Relaxed structures: P63/mmc Ti2AlN(0001) on R-3c Ga2O3(0001)

3 cells of Ti2AlN(0001) on 1 of Ga2O3(0001), with [1-100] along [1-210]; the film is strained by −3.2% and −3.2% in the plane and +2.0% along its normal. The learned potential PET-MAD placed the film on the substrate, for up to three pairs of terminations. DFT then relaxed up to 6 Å on each side of the interface, with the rest of the substrate held and the rest of the film rigid, and the same atoms of each slab alone.

The interface (6 Al, 16 Ga, 6 N, 24 O and 12 Ti atoms), relaxed in r2SCAN+rVV10:
64
Lattice="4.9855 0 0 -2.4927 4.3175 0 0 0 43.2" pbc="T T F"
Ga 0 2.878 6.809
O 1.554 0.06 6.944
O 4.155 1.317 6.945
O 1.766 2.94 6.943
Ga 2.492 1.438 7.833
Ga 4.985 0 8.187
O 3.268 0.106 9.183
O 0.952 1.434 9.184
O 3.258 2.776 9.183
Ga -0.001 2.879 10.04
Ga 2.493 1.44 10.602
O -0.756 1.568 11.434
O 1.513 2.878 11.434
O -0.756 4.188 11.434
Ga 0 0 12.258
Ga 0 2.878 12.846
O 3.473 0 13.671
O 0.756 1.31 13.671
O -1.736 3.008 13.671
Ga 2.493 1.439 14.495
Ga 0 0 15.083
O 1.736 0.129 15.907
O 4.005 1.439 15.907
O 1.736 2.749 15.907
Ga 0 2.878 16.732
Ga 2.493 1.439 17.32
O 0.754 1.566 18.137
O -1.513 2.883 18.137
O 0.76 4.187 18.138
Ga 0 0.001 18.947
Ga 0.001 2.879 19.545
O 1.542 0.009 20.382
O 4.209 1.332 20.379
O 1.73 2.978 20.382
Ga 2.494 1.441 21.361
Ga 0.002 0.001 21.691
O 3.352 0.165 22.624
O 0.952 1.34 22.636
O 3.177 2.823 22.635
Ga 0.006 2.89 23.023
Ti 0.849 1.396 24.931
Ti 3.275 2.871 24.931
Ti 3.334 0.023 24.967
N -0.826 1.45 26.133
N 1.634 2.871 26.135
N -0.825 4.291 26.135
Ti 2.486 1.432 27.319
Ti -0.008 2.868 27.31
Ti 2.488 4.31 27.315
Al 0.824 1.429 29.597
Al 3.317 2.868 29.597
Al 0.824 4.307 29.597
Ti 2.484 1.431 31.833
Ti -0.009 2.87 31.833
Ti 2.484 4.309 31.833
N 4.146 1.431 33.029
N 1.653 2.871 33.029
N -0.84 4.31 33.029
Ti 0.822 1.434 34.225
Ti 3.315 2.873 34.225
Ti 0.822 4.312 34.225
Al 4.976 0 36.477
Al 2.483 1.439 36.477
Al -0.01 2.878 36.477

The strained slab of P63/mmc Ti2AlN(0001) alone (6 Al, 6 N and 12 Ti atoms), relaxed in r2SCAN+rVV10:
24
Lattice="4.9855 0 0 -2.4927 4.3175 0 0 0 25.6" pbc="T T F"
Ti 0.825 1.435 7.043
Ti 3.318 2.874 7.043
Ti 0.825 4.314 7.043
N 1.659 0.001 8.215
N 4.152 1.44 8.215
N 1.659 2.88 8.215
Ti -0.001 0.004 9.41
Ti 2.492 1.444 9.41
Ti -0.001 2.883 9.41
Al 3.321 0 11.681
Al 0.828 1.439 11.681
Al 3.321 2.878 11.681
Ti 4.981 0.002 13.917
Ti 2.488 1.441 13.917
Ti -0.005 2.88 13.917
N 1.657 0.002 15.113
N 4.15 1.442 15.113
N 1.657 2.881 15.113
Ti 3.319 0.005 16.309
Ti 0.826 1.444 16.309
Ti 3.319 2.883 16.309
Al -0.006 0.01 18.561
Al 2.487 1.449 18.561
Al -0.006 2.889 18.561
